Relaxed structures from a DFT study of the gas-phase protolysis Ir(EtCp)(chd) + HCOOH → Ir(HCOO)(chd) + EtCpH; EtCpH: 1-ethylcyclopentadiene, chd: 1,3-cyclohexadiene

They can include metastable forms and fragments. Learned potentials proposed many of the starting structures.

A free molecule (7 C, 9 H, 1 Ir and 2 O atoms, singlet), relaxed in ωB97X-D3(BJ):
19
pbc="F F F"
Ir -0.261 -0.72 0.771
C 1.67 -0.511 0.056
H 2.431 -1.253 0.31
C 1.347 0.571 0.957
H 1.854 0.678 1.92
C 0.184 1.312 0.581
H -0.226 1.984 1.343
C -0.053 1.731 -0.861
H 0.543 2.634 -1.081
H -1.11 2.021 -0.969
C 0.292 0.577 -1.823
H 1.07 0.873 -2.548
H -0.591 0.29 -2.413
C 0.767 -0.64 -1.045
H 0.837 -1.571 -1.619
O -1.979 -0.86 2.07
C -2.22 -2.017 1.621
H -3.068 -2.606 2.02
O -1.485 -2.495 0.71

The reactants' complex (14 C, 19 H, 1 Ir and 2 O atoms, singlet), relaxed in ωB97X-D3(BJ):
36
pbc="F F F"
Ir -0.022 0.404 -0.048
C -1.323 -2.416 2.216
H -1.323 -3.484 2.485
H -2.08 -1.919 2.842
H -1.638 -2.321 1.166
C 0.061 -1.805 2.425
H 0.817 -2.38 1.865
H 0.343 -1.882 3.49
C 0.167 -0.359 2.016
C 1.388 0.333 1.72
H 2.381 -0.117 1.722
C 1.08 1.704 1.448
H 1.785 2.49 1.182
C -0.334 1.862 1.562
H -0.883 2.791 1.415
C -0.906 0.597 1.941
H -1.955 0.406 2.157
C 0.567 -0.489 -1.873
H 1.589 -0.822 -2.071
C 0.14 0.861 -2.107
H 0.816 1.637 -2.477
C -1.21 1.109 -1.655
H -1.504 2.164 -1.624
C -2.331 0.146 -2.023
H -2.635 0.307 -3.073
H -3.211 0.379 -1.404
C -1.869 -1.3 -1.788
H -2.531 -1.809 -1.07
H -1.907 -1.893 -2.72
C -0.449 -1.299 -1.237
H -0.101 -2.268 -0.859
O 2.928 3.128 -1.249
C 3.67 2.18 -1.26
H 4.734 2.227 -1.569
O 3.348 0.933 -0.908
H 2.4 0.903 -0.637
